Relaxed structures from a DFT study of Sn at the coincidence interface of Cu(111) with O-terminated α-quartz SiO2(0001)

They can include metastable forms and reference structures, such as a clean host or a free molecule. Learned potentials proposed many of the starting structures, and made any amorphous part.

A periodic cell (Cu87O36Si15Sn), relaxed in r2SCAN with the first 21 atoms held:
139
Lattice="7.585 4.3792 0 -7.585 4.3792 0 0.9284 1.6236 25.1475" pbc="T T T"
Si -5.202 5.273 21.644
Si -0.145 5.273 21.644
Si 4.911 5.273 21.644
O -0.626 3.957 22.442
O 4.431 3.957 22.442
O 1.903 8.336 22.442
O -5.014 6.44 22.781
O 0.042 6.44 22.781
O 5.099 6.44 22.781
Cu -2.304 3.803 23.806
Cu 2.752 3.803 23.806
Cu 0.224 8.182 23.806
Cu 0.218 3.717 24.172
Cu -6.228 5.935 24.248
Cu -3.625 5.899 24.156
Cu -1.172 5.935 24.248
Cu 1.432 5.899 24.156
Cu 3.885 5.936 24.248
Cu 6.489 5.899 24.156
Cu -2.31 8.096 24.172
Cu 2.747 8.097 24.172
Cu -2.059 1.428 0.982
Cu 0.504 1.446 0.997
Cu -3.33 3.587 0.975
Cu 1.728 3.588 0.975
Cu -4.588 5.807 0.983
Cu -2.025 5.823 0.997
Cu 0.47 5.806 0.985
Cu 3.032 5.823 1.001
Cu -0.799 7.965 0.977
Cu -5.836 3.597 1.057
Cu -0.78 3.598 1.054
Cu 4.279 3.596 1.054
Cu -2.073 2.903 3.046
Cu 2.988 2.906 3.045
Cu -5.852 5.098 3.044
Cu -3.325 5.091 3.031
Cu -0.795 5.098 3.043
Cu 1.734 5.093 3.038
Cu 4.269 5.096 3.045
Cu 6.793 5.091 3.031
Cu 0.477 2.906 3.064
Cu -2.047 7.279 3.071
Cu 0.46 7.279 3.056
Cu 3.005 7.28 3.074
Cu -0.812 2.196 5.077
Cu 1.726 2.2 5.092
Cu -4.608 4.388 5.094
Cu -2.081 4.385 5.085
Cu 0.452 4.395 5.092
Cu 2.994 4.391 5.087
Cu 5.527 4.384 5.096
Cu -3.341 6.573 5.083
Cu -0.801 6.565 5.117
Cu 1.719 6.568 5.104
Cu 4.254 6.567 5.107
Cu 0.46 8.76 5.092
Cu 0.45 1.487 7.106
Cu -3.369 3.67 7.134
Cu -0.832 3.683 7.115
Cu 1.719 3.7 7.116
Cu 4.252 3.677 7.126
Cu -4.617 5.868 7.144
Cu -2.094 5.859 7.133
Cu 5.515 5.856 7.144
Cu 0.454 5.866 7.192
Cu 2.976 5.866 7.159
Cu -0.791 8.039 7.157
Cu 1.707 8.04 7.156
Cu -2.114 2.976 9.143
Cu 0.428 2.99 9.089
Cu 2.971 2.998 9.15
Cu -5.918 5.127 9.163
Cu -3.37 5.148 9.184
Cu 6.792 5.135 9.17
Cu -0.851 5.155 9.181
Cu 4.22 5.158 9.181
Cu -2.075 7.335 9.154
Cu 2.939 7.345 9.236
Cu 1.719 5.183 9.261
Cu 0.466 7.342 9.318
Cu 1.621 2.253 11.033
Cu -0.854 2.242 11.091
Cu 5.461 4.45 11.128
Cu 0.412 4.446 11.166
Cu -4.662 4.514 11.2
Cu -0.857 6.584 11.225
Cu 4.246 6.638 11.173
Cu -3.331 6.653 11.161
Cu -2.118 4.431 11.276
Cu 2.966 4.459 11.294
Cu 0.362 8.816 11.416
Cu 1.712 6.663 11.479
Cu -0.669 3.481 13.11
Sn 2.543 2.287 13.347
Cu -3.965 3.431 13.292
Cu -1.704 7.755 13.261
O 2.701 4.292 13.377
O -0.118 8.792 13.404
O 2.111 6.781 13.562
O -2.362 4.281 13.689
O 0.534 2.502 14.238
O -3.101 6.81 14.255
Si 2.588 5.506 14.436
Si 7.778 5.342 14.679
Si -2.437 5.434 14.822
O 4.056 5.791 15.106
O -0.931 5.786 15.251
O -5.925 4.983 15.351
O 1.579 5.095 15.636
O 6.574 5.178 15.737
O -3.379 4.892 16.02
Si 5.082 5.433 16.314
Si 0.171 5.375 16.366
Si -4.873 5.155 16.583
O -0.37 4.061 17.124
O 4.562 4.109 17.071
O -4.932 6.646 17.208
O 0.31 6.649 17.329
O 5.181 6.691 17.309
O 2.345 8.39 17.625
Si 3.535 3.343 18.059
Si -1.457 3.352 18.101
Si 1.069 7.673 18.305
O 2.517 4.42 18.709
O -2.434 4.456 18.737
O -0.004 8.79 18.741
O -0.621 2.569 19.232
O -3.181 6.948 19.18
O 1.713 6.867 19.524
Si -2.655 5.58 19.875
Si 7.441 5.554 19.885
Si 2.354 5.455 19.954
O 3.822 5.732 20.544
O -6.277 5.771 20.542
O -1.21 5.825 20.554
O 6.351 5.037 20.944
O -3.76 5.054 20.921
O 1.299 4.863 21.011

A periodic cell (Cu86O36Si15Sn), relaxed in r2SCAN with the first 21 atoms held:
138
Lattice="7.585 4.3792 0 -7.585 4.3792 0 0.9284 1.6236 25.1475" pbc="T T T"
Si -5.202 5.273 21.644
Si -0.145 5.273 21.644
Si 4.911 5.273 21.644
O -0.626 3.957 22.442
O 4.431 3.957 22.442
O 1.903 8.336 22.442
O -5.014 6.44 22.781
O 0.042 6.44 22.781
O 5.099 6.44 22.781
Cu -2.304 3.803 23.806
Cu 2.752 3.803 23.806
Cu 0.224 8.182 23.806
Cu 0.218 3.717 24.172
Cu -6.228 5.935 24.248
Cu -3.625 5.899 24.156
Cu -1.172 5.935 24.248
Cu 1.432 5.899 24.156
Cu 3.885 5.936 24.248
Cu 6.489 5.899 24.156
Cu -2.31 8.096 24.172
Cu 2.747 8.097 24.172
Cu -2.061 1.412 1.001
Cu 0.496 1.43 1.016
Cu -3.332 3.571 0.984
Cu 1.726 3.574 0.986
Cu -4.59 5.791 1.001
Cu -2.031 5.808 1.019
Cu 0.467 5.792 1.001
Cu 3.025 5.808 1.018
Cu -0.803 7.952 0.984
Cu -5.839 3.585 1.072
Cu -0.782 3.583 1.068
Cu 4.274 3.583 1.07
Cu -2.076 2.877 3.073
Cu 0.473 2.879 3.099
Cu 2.983 2.877 3.079
Cu -5.858 5.074 3.075
Cu -3.329 5.063 3.062
Cu -0.796 5.068 3.076
Cu 1.729 5.065 3.066
Cu 4.26 5.07 3.076
Cu 6.785 5.062 3.061
Cu -2.055 7.256 3.102
Cu 0.452 7.256 3.078
Cu 3.001 7.256 3.1
Cu -0.82 2.157 5.122
Cu -2.08 4.347 5.129
Cu 2.98 4.349 5.133
Cu -4.616 4.356 5.135
Cu 0.455 4.352 5.149
Cu 5.509 4.351 5.146
Cu -3.347 6.532 5.131
Cu -0.808 6.528 5.15
Cu 1.707 6.537 5.132
Cu 4.247 6.536 5.148
Cu 0.445 8.729 5.131
Cu 1.717 2.161 5.152
Cu 0.435 1.438 7.179
Cu -3.371 3.643 7.184
Cu -0.827 3.626 7.179
Cu 1.727 3.637 7.217
Cu 4.234 3.617 7.186
Cu -4.619 5.825 7.226
Cu -2.093 5.808 7.192
Cu 0.45 5.81 7.237
Cu 2.962 5.818 7.184
Cu 5.5 5.816 7.211
Cu -0.816 7.983 7.2
Cu 1.689 8.004 7.19
Cu -2.131 2.932 9.22
Cu 0.425 2.912 9.199
Cu -5.931 5.088 9.236
Cu -0.862 5.078 9.248
Cu 4.192 5.077 9.222
Cu 6.758 5.066 9.236
Cu -2.116 7.262 9.239
Cu 2.925 7.288 9.222
Cu 2.982 2.919 9.325
Cu -3.369 5.121 9.297
Cu 1.721 5.114 9.329
Cu 0.449 7.275 9.323
Cu 1.668 2.15 11.223
Cu 5.403 4.332 11.207
Cu -4.699 4.38 11.203
Cu 0.393 4.393 11.244
Cu -0.87 6.524 11.223
Cu 4.115 6.523 11.191
Cu 2.906 4.345 11.435
Cu -2.186 4.407 11.387
Cu 0.397 8.695 11.425
Cu -3.402 6.561 11.49
Cu 1.655 6.557 11.501
Sn -0.933 2.181 11.687
Cu -1.493 7.667 13.333
Cu 3.523 7.683 13.307
Cu 1.153 3.274 13.417
O -2.462 4.155 13.423
O 2.709 4.205 13.436
O -3.013 6.688 13.543
O 0.058 8.606 13.468
O 2.004 6.721 13.572
O -0.433 2.399 13.806
Si -2.584 5.408 14.437
Si 2.482 5.445 14.449
Si 7.54 5.395 14.573
O -1.149 5.732 15.133
O -6.193 5.684 15.248
O 3.892 5.788 15.188
O 1.365 5.032 15.559
O -3.662 5.053 15.599
O 6.406 5.019 15.661
Si -5.075 5.283 16.344
Si -0.064 5.321 16.265
Si 4.962 5.338 16.319
O -0.55 3.966 16.991
O 4.462 3.973 17.008
O 2.051 8.292 17.049
O 0.077 6.542 17.306
O -4.97 6.494 17.396
O 5.107 6.548 17.367
Si -1.531 3.27 18.078
Si 3.515 3.253 18.104
Si 0.999 7.62 18.084
O -2.492 4.395 18.72
O 2.532 4.358 18.741
O 0.037 8.759 18.703
O -0.612 2.536 19.18
O -3.13 6.934 19.21
O 1.864 6.884 19.223
Si 7.449 5.52 19.849
Si -2.66 5.532 19.865
Si 2.381 5.503 19.879
O -6.289 5.76 20.547
O -1.22 5.771 20.545
O 3.821 5.763 20.55
O -3.768 5.03 20.92
O 6.337 5.027 20.906
O 1.294 4.999 20.951

A periodic cell (Cu86O36Si15Sn), relaxed in r2SCAN with the first 21 atoms held:
138
Lattice="7.585 4.3792 0 -7.585 4.3792 0 0.9284 1.6236 25.1475" pbc="T T T"
Si -5.202 5.273 21.644
Si -0.145 5.273 21.644
Si 4.911 5.273 21.644
O -0.626 3.957 22.442
O 4.431 3.957 22.442
O 1.903 8.336 22.442
O -5.014 6.44 22.781
O 0.042 6.44 22.781
O 5.099 6.44 22.781
Cu -2.304 3.803 23.806
Cu 2.752 3.803 23.806
Cu 0.224 8.182 23.806
Cu 0.218 3.717 24.172
Cu -6.228 5.935 24.248
Cu -3.625 5.899 24.156
Cu -1.172 5.935 24.248
Cu 1.432 5.899 24.156
Cu 3.885 5.936 24.248
Cu 6.489 5.899 24.156
Cu -2.31 8.096 24.172
Cu 2.747 8.097 24.172
Cu -2.038 1.403 1.002
Cu 0.519 1.422 1.014
Cu -3.311 3.563 0.985
Cu 1.745 3.563 0.985
Cu -4.564 5.781 1.003
Cu -2.008 5.802 1.014
Cu 0.493 5.78 1.003
Cu 3.05 5.801 1.014
Cu -0.782 7.943 0.983
Cu -5.818 3.575 1.067
Cu -0.762 3.576 1.068
Cu 4.295 3.576 1.067
Cu -2.031 2.859 3.077
Cu 0.515 2.86 3.095
Cu 3.026 2.859 3.076
Cu -3.284 5.046 3.064
Cu 1.773 5.046 3.064
Cu 6.829 5.048 3.061
Cu -5.811 5.054 3.071
Cu -0.754 5.055 3.075
Cu 4.303 5.054 3.075
Cu -2.01 7.242 3.094
Cu 0.497 7.238 3.074
Cu 3.044 7.239 3.096
Cu -0.756 2.13 5.129
Cu 1.782 2.129 5.144
Cu -4.543 4.327 5.138
Cu -2.014 4.323 5.13
Cu 0.515 4.322 5.139
Cu 3.043 4.322 5.128
Cu 5.574 4.328 5.143
Cu -3.275 6.514 5.122
Cu -0.744 6.512 5.149
Cu 1.771 6.509 5.128
Cu 4.309 6.512 5.145
Cu 0.512 8.701 5.125
Cu 0.519 1.399 7.178
Cu -3.261 3.6 7.206
Cu -0.745 3.585 7.187
Cu 1.801 3.588 7.203
Cu 4.317 3.594 7.187
Cu -4.504 5.795 7.189
Cu -1.997 5.777 7.185
Cu 0.529 5.763 7.211
Cu 3.047 5.775 7.181
Cu 5.572 5.79 7.217
Cu -0.733 7.974 7.213
Cu 1.784 7.964 7.177
Cu 0.521 2.85 9.219
Cu -0.762 5.023 9.247
Cu 4.287 5.038 9.242
Cu -5.766 5.061 9.168
Cu -2.011 7.231 9.226
Cu 3.048 7.232 9.212
Cu -1.989 2.877 9.303
Cu 3.09 2.873 9.305
Cu 1.813 5.043 9.292
Cu -3.233 5.073 9.295
Cu 6.849 5.077 9.264
Cu 0.547 7.214 9.258
Cu 1.798 2.118 11.207
Cu -4.512 4.327 11.197
Cu 0.484 4.307 11.203
Cu 5.524 4.324 11.214
Cu -0.771 6.446 11.227
Cu 4.298 6.467 11.202
Cu -0.777 2.159 11.441
Cu -2.026 4.3 11.447
Cu 3.033 4.287 11.446
Cu 1.808 6.439 11.407
Cu -3.263 6.513 11.436
Sn 0.539 8.664 11.664
Cu 1.079 3.204 13.316
Cu 3.635 7.565 13.303
Cu -1.588 7.607 13.408
O -0.475 2.26 13.513
O -2.395 4.108 13.465
O 2.623 4.153 13.454
O -3.121 6.621 13.478
O 2.041 6.689 13.476
O 0.01 8.457 13.758
Si -2.703 5.374 14.421
Si 2.358 5.417 14.424
Si 7.412 5.469 14.58
O -1.369 5.808 15.249
O 1.217 1.467 15.322
O 3.692 5.793 15.277
O 1.151 5.054 15.445
O -3.871 4.99 15.478
O 6.241 5.211 15.644
Si -5.215 5.294 16.317
Si -0.213 5.311 16.269
Si 4.813 5.374 16.361
O -0.671 3.91 16.934
O 4.424 3.949 17
O 1.891 8.282 16.968
O -4.967 6.436 17.421
O 0.01 6.462 17.374
O 4.95 6.543 17.458
Si -1.6 3.24 18.086
Si 3.496 3.223 18.11
Si 0.943 7.581 18.079
O 2.512 4.332 18.74
O -2.5 4.4 18.743
O 0 8.711 18.735
O -0.628 2.501 19.142
O -3.136 6.938 19.224
O 1.889 6.875 19.174
Si 7.444 5.505 19.849
Si -2.661 5.539 19.88
Si 2.383 5.497 19.863
O 3.823 5.749 20.538
O -6.287 5.753 20.534
O -1.221 5.781 20.552
O -3.763 5.031 20.937
O 1.291 5.014 20.94
O 6.345 5.035 20.926

A periodic cell (Cu86O36Si15Sn), relaxed in r2SCAN with the first 21 atoms held:
138
Lattice="7.585 4.3792 0 -7.585 4.3792 0 0.9284 1.6236 25.1475" pbc="T T T"
Si -5.202 5.273 21.644
Si -0.145 5.273 21.644
Si 4.911 5.273 21.644
O -0.626 3.957 22.442
O 4.431 3.957 22.442
O 1.903 8.336 22.442
O -5.014 6.44 22.781
O 0.042 6.44 22.781
O 5.099 6.44 22.781
Cu -2.304 3.803 23.806
Cu 2.752 3.803 23.806
Cu 0.224 8.182 23.806
Cu 0.218 3.717 24.172
Cu -6.228 5.935 24.248
Cu -3.625 5.899 24.156
Cu -1.172 5.935 24.248
Cu 1.432 5.899 24.156
Cu 3.885 5.936 24.248
Cu 6.489 5.899 24.156
Cu -2.31 8.096 24.172
Cu 2.747 8.097 24.172
Cu -2.055 1.413 1.004
Cu 0.502 1.43 1.018
Cu -3.328 3.573 0.985
Cu 1.73 3.572 0.987
Cu -4.583 5.792 1.003
Cu -2.027 5.809 1.018
Cu 0.472 5.791 1.002
Cu 3.03 5.808 1.019
Cu -0.797 7.952 0.99
Cu -5.833 3.583 1.071
Cu -0.778 3.584 1.073
Cu 4.279 3.585 1.071
Cu -2.07 2.878 3.077
Cu 0.482 2.877 3.104
Cu 2.992 2.877 3.081
Cu -5.845 5.071 3.076
Cu -3.318 5.064 3.066
Cu -0.789 5.072 3.08
Cu 1.736 5.062 3.067
Cu 4.269 5.072 3.082
Cu 6.795 5.066 3.069
Cu -2.046 7.258 3.105
Cu 0.465 7.255 3.08
Cu 3.011 7.256 3.102
Cu -0.814 2.162 5.128
Cu 2.991 4.348 5.138
Cu -4.591 4.352 5.145
Cu -2.068 4.35 5.136
Cu -3.332 6.536 5.136
Cu 1.726 6.532 5.135
Cu 0.465 8.726 5.133
Cu 1.734 2.155 5.154
Cu 0.463 4.352 5.151
Cu 5.523 4.355 5.155
Cu -0.793 6.538 5.157
Cu 4.259 6.536 5.158
Cu 0.435 1.442 7.164
Cu -3.326 3.626 7.219
Cu -0.819 3.629 7.194
Cu 1.727 3.626 7.215
Cu 4.25 3.621 7.195
Cu -4.589 5.816 7.222
Cu -2.064 5.817 7.19
Cu 0.47 5.816 7.231
Cu 2.985 5.807 7.199
Cu 5.512 5.82 7.241
Cu -0.796 8.012 7.224
Cu 1.72 7.997 7.184
Cu 0.419 2.902 9.215
Cu -5.929 5.101 9.181
Cu -0.83 5.082 9.245
Cu -2.086 7.282 9.239
Cu 2.965 7.27 9.232
Cu -2.06 2.909 9.33
Cu 3 2.909 9.309
Cu -3.303 5.114 9.291
Cu 1.732 5.096 9.315
Cu 4.21 5.072 9.255
Cu 6.779 5.112 9.316
Cu 0.471 7.288 9.312
Cu 1.612 2.214 11.194
Cu 0.394 4.359 11.217
Cu 5.443 4.374 11.225
Cu -0.845 6.504 11.21
Cu 4.218 6.481 11.238
Cu 2.936 4.335 11.442
Sn -4.695 4.427 11.421
Cu -0.86 2.16 11.477
Cu -2.042 4.344 11.472
Cu 1.646 6.475 11.489
Cu -3.307 6.618 11.488
Cu 0.312 8.694 11.452
Cu 1.001 3.228 13.329
Cu -1.488 7.607 13.314
O 2.583 4.104 13.445
O -0.515 2.241 13.507
O -2.323 4.145 13.525
O 2.106 6.661 13.538
Cu 3.756 7.49 13.499
O 0.097 8.467 13.476
O -3.033 6.678 13.552
Si 2.421 5.362 14.443
Si 7.487 5.366 14.441
Si -2.603 5.42 14.475
O -6.283 5.744 15.18
O 3.837 5.706 15.183
O -1.238 5.824 15.258
O -3.762 5.032 15.546
O 1.282 5.036 15.546
O 6.364 5.036 15.564
Si -5.174 5.312 16.279
Si -0.115 5.319 16.308
Si 4.95 5.295 16.293
O -0.594 3.932 16.973
O 4.484 3.927 16.998
O 1.945 8.319 16.982
O -5.021 6.513 17.341
O 5.085 6.508 17.343
O 0.073 6.483 17.4
Si -1.559 3.228 18.068
Si 3.499 3.229 18.077
Si 0.994 7.615 18.089
O -2.511 4.349 18.728
O 2.545 4.358 18.723
O 0.026 8.729 18.736
O -0.628 2.505 19.165
O -3.167 6.882 19.182
O 1.936 6.91 19.189
Si -2.669 5.501 19.86
Si 2.394 5.511 19.857
Si 7.448 5.508 19.859
O -6.286 5.765 20.544
O -1.234 5.757 20.545
O 3.831 5.753 20.541
O -3.769 5.013 20.93
O 1.286 5.027 20.92
O 6.347 5.024 20.929

A periodic cell (Cu86O36Si15Sn), relaxed in r2SCAN with the first 21 atoms held:
138
Lattice="7.585 4.3792 0 -7.585 4.3792 0 0.9284 1.6236 25.1475" pbc="T T T"
Si -5.202 5.273 21.644
Si -0.145 5.273 21.644
Si 4.911 5.273 21.644
O -0.626 3.957 22.442
O 4.431 3.957 22.442
O 1.903 8.336 22.442
O -5.014 6.44 22.781
O 0.042 6.44 22.781
O 5.099 6.44 22.781
Cu -2.304 3.803 23.806
Cu 2.752 3.803 23.806
Cu 0.224 8.182 23.806
Cu 0.218 3.717 24.172
Cu -6.228 5.935 24.248
Cu -3.625 5.899 24.156
Cu -1.172 5.935 24.248
Cu 1.432 5.899 24.156
Cu 3.885 5.936 24.248
Cu 6.489 5.899 24.156
Cu -2.31 8.096 24.172
Cu 2.747 8.097 24.172
Cu -2.039 1.398 1.006
Cu 0.516 1.418 1.017
Cu -3.315 3.557 0.983
Cu 1.743 3.561 0.988
Cu -4.568 5.777 1.006
Cu -2.013 5.798 1.018
Cu 0.488 5.779 1.005
Cu 3.044 5.799 1.017
Cu -0.786 7.939 0.985
Cu -5.823 3.573 1.071
Cu -0.764 3.572 1.07
Cu 4.292 3.571 1.069
Cu -2.038 2.853 3.077
Cu 0.51 2.854 3.104
Cu 3.019 2.852 3.081
Cu -5.819 5.05 3.081
Cu -3.292 5.036 3.062
Cu -0.761 5.048 3.08
Cu 1.765 5.042 3.067
Cu 4.294 5.047 3.075
Cu 6.823 5.04 3.068
Cu -2.019 7.233 3.103
Cu 0.488 7.232 3.081
Cu 3.035 7.235 3.099
Cu -0.765 2.125 5.133
Cu -4.554 4.318 5.148
Cu -2.026 4.312 5.133
Cu 3.03 4.316 5.133
Cu 5.56 4.319 5.144
Cu -3.293 6.489 5.128
Cu 1.761 6.507 5.135
Cu 4.299 6.503 5.147
Cu 0.502 8.694 5.138
Cu 1.774 2.124 5.16
Cu 0.51 4.322 5.151
Cu -0.756 6.5 5.158
Cu 0.508 1.395 7.192
Cu -3.278 3.588 7.211
Cu -0.746 3.586 7.187
Cu 1.789 3.586 7.227
Cu 4.297 3.556 7.164
Cu -4.544 5.766 7.238
Cu -2.019 5.756 7.192
Cu 0.52 5.779 7.236
Cu 3.032 5.772 7.181
Cu 5.573 5.777 7.215
Cu -0.75 7.961 7.214
Cu 1.764 7.964 7.199
Cu 0.509 2.851 9.239
Cu -0.769 5.036 9.246
Cu 4.284 4.983 9.178
Cu -2.031 7.204 9.214
Cu 3.021 7.232 9.226
Cu -1.98 2.879 9.278
Cu 3.06 2.85 9.325
Cu -5.845 5.031 9.253
Cu -3.268 5.056 9.322
Cu 1.8 5.062 9.315
Cu 6.85 5.059 9.296
Cu 0.526 7.247 9.324
Cu 1.754 2.079 11.23
Cu 5.56 4.216 11.189
Cu -4.624 4.339 11.234
Cu 0.464 4.331 11.209
Cu -0.788 6.463 11.221
Sn 4.315 6.403 11.4
Cu 0.472 8.686 11.439
Cu -0.681 2.155 11.461
Cu 2.946 4.217 11.474
Cu -2.014 4.351 11.455
Cu -3.309 6.486 11.475
Cu 1.665 6.507 11.513
Cu 1.04 3.255 13.32
Cu -1.431 7.622 13.328
O 0.1 8.587 13.428
O -0.525 2.358 13.54
O -2.54 4.176 13.461
O 2.607 4.15 13.482
O -3.003 6.728 13.516
Cu 3.405 7.736 13.479
O 1.913 6.681 13.604
Si -2.658 5.449 14.445
Si 7.448 5.449 14.436
Si 2.371 5.401 14.477
O 1.236 1.414 15.236
O -1.256 5.76 15.207
O 3.763 5.787 15.227
O -3.818 5.109 15.531
O 6.287 5.052 15.498
O 1.257 4.993 15.581
Si -5.221 5.337 16.3
Si -0.153 5.301 16.301
Si 4.897 5.311 16.28
O -0.635 3.928 16.986
O 4.441 3.918 16.955
O 1.924 8.314 16.965
O -5.052 6.5 17.396
O 0.024 6.498 17.364
O 5.08 6.474 17.378
Si -1.579 3.214 18.088
Si 3.495 3.228 18.077
Si 0.967 7.607 18.069
O -2.535 4.333 18.744
O 2.555 4.356 18.737
O 0.017 8.731 18.726
O -0.63 2.507 19.181
O -3.14 6.887 19.162
O 1.908 6.893 19.165
Si -2.668 5.505 19.857
Si 2.393 5.514 19.859
Si 7.445 5.503 19.859
O -6.289 5.755 20.544
O -1.228 5.752 20.538
O 3.827 5.769 20.547
O -3.767 5.032 20.933
O 1.29 5.03 20.928
O 6.343 5.015 20.927

A slab (Cu86O36Si15Sn), relaxed in r2SCAN with the first 21 atoms held:
138
Lattice="7.585 4.3792 0 -7.585 4.3792 0 0 0 38.24" pbc="T T F"
Si -5.202 5.273 15.037
Si -0.145 5.273 15.037
Si 4.911 5.273 15.037
O -5.682 3.957 15.834
O -0.626 3.957 15.834
O 4.431 3.957 15.834
O -2.486 2.061 16.173
O 2.571 2.061 16.173
O 0.042 6.44 16.173
Cu -2.304 3.803 17.198
Cu 2.752 3.803 17.198
Cu 0.224 8.182 17.198
Cu -1.096 1.52 17.548
Cu -3.625 5.899 17.548
Cu 1.432 5.899 17.548
Cu 1.357 1.556 17.64
Cu -4.838 3.718 17.564
Cu 0.218 3.717 17.564
Cu 5.275 3.717 17.564
Cu -1.172 5.935 17.64
Cu 3.885 5.936 17.64
O -0.526 1.844 6.502
O -3.057 6.231 6.505
O 2 6.23 6.504
O -0.754 3.023 7.578
O 4.299 3.029 7.583
O 1.77 7.406 7.583
Si -0.219 1.566 8.066
Si 2.308 5.949 8.068
Si -2.748 5.951 8.068
O 1.273 1.398 8.597
O -1.254 5.782 8.595
O 3.801 5.782 8.598
O -3.751 5.073 8.975
O 1.304 5.071 8.973
O 6.36 5.071 8.973
Si -5.2 5.306 9.664
Si -0.145 5.307 9.662
Si 4.912 5.306 9.663
O -5.657 3.918 10.358
O -0.605 3.919 10.354
O 4.453 3.918 10.356
O -2.515 2.098 10.774
O 2.54 2.1 10.772
O 0.013 6.479 10.771
Si -1.568 3.216 11.453
Si 3.488 3.216 11.454
Si 0.96 7.595 11.454
O -2.507 4.339 12.132
O 2.55 4.34 12.132
O 0.021 8.719 12.131
O -0.621 2.505 12.556
O -3.151 6.883 12.556
O 1.903 6.883 12.558
Si -0.139 1.126 13.242
Si -2.667 5.504 13.243
Si 2.389 5.504 13.244
O -1.238 5.76 13.949
O 1.289 1.38 13.95
O 3.817 5.761 13.95
O -3.767 5.027 14.327
O 1.29 5.026 14.328
O 6.345 5.028 14.325
Cu 0.138 0.803 19.527
Cu -2.392 5.186 19.53
Cu 2.664 5.183 19.528
Cu -3.62 3.041 19.566
Cu -1.118 3.022 19.55
Cu 1.436 3.041 19.563
Cu 3.939 3.021 19.552
Cu -4.901 5.195 19.615
Cu 0.159 5.196 19.616
Cu 5.213 5.196 19.615
Cu -1.092 7.42 19.565
Cu 1.41 7.403 19.551
Cu -2.376 2.29 21.631
Cu 0.151 2.282 21.618
Cu 2.68 2.289 21.627
Cu -6.181 4.476 21.632
Cu -3.633 4.478 21.649
Cu -1.122 4.476 21.627
Cu 3.932 4.474 21.627
Cu 6.48 4.48 21.648
Cu -2.376 6.663 21.622
Cu 0.153 6.67 21.627
Cu 2.679 6.661 21.619
Cu 1.424 4.476 21.653
Cu -1.112 1.56 23.707
Cu 1.417 1.558 23.696
Cu -4.905 3.745 23.688
Cu -2.369 3.746 23.702
Cu 0.15 3.743 23.69
Cu 2.686 3.737 23.704
Cu 5.209 3.746 23.689
Cu -3.637 5.94 23.701
Cu -1.104 5.936 23.694
Cu 1.416 5.937 23.701
Cu 3.946 5.931 23.691
Cu 0.153 8.123 23.706
Cu -3.634 3.01 25.746
Cu 0.153 0.827 25.766
Cu -1.11 3.018 25.775
Cu 1.417 3.014 25.767
Cu 3.953 3.015 25.772
Cu -4.903 5.206 25.757
Cu -2.364 5.208 25.757
Cu 0.156 5.197 25.77
Cu 2.683 5.193 25.757
Cu 5.206 5.202 25.77
Cu -1.112 7.393 25.766
Cu 1.416 7.394 25.76
Cu -2.365 2.282 27.84
Cu 0.158 2.285 27.833
Cu 2.686 2.287 27.833
Cu -6.163 4.475 27.821
Cu -3.623 4.472 27.791
Cu -1.104 4.479 27.837
Cu 1.425 4.474 27.839
Cu 3.947 4.468 27.835
Cu 6.479 4.475 27.829
Cu -2.369 6.661 27.837
Cu 0.156 6.662 27.831
Cu 2.694 6.655 27.793
Cu -4.881 3.732 29.801
Cu -1.086 1.542 29.911
Cu 1.425 1.59 29.897
Cu -2.335 3.727 29.886
Cu 0.16 3.746 29.879
Cu 5.212 3.738 29.876
Cu 2.687 3.767 29.908
Cu -1.127 5.918 29.907
Cu 1.402 5.92 29.891
Cu 3.983 5.907 29.88
Cu -3.633 5.958 29.887
Cu 0.125 8.1 29.89
Cu -3.662 4.457 31.778
Cu 2.708 6.692 31.777
Sn -6.269 4.516 32.097
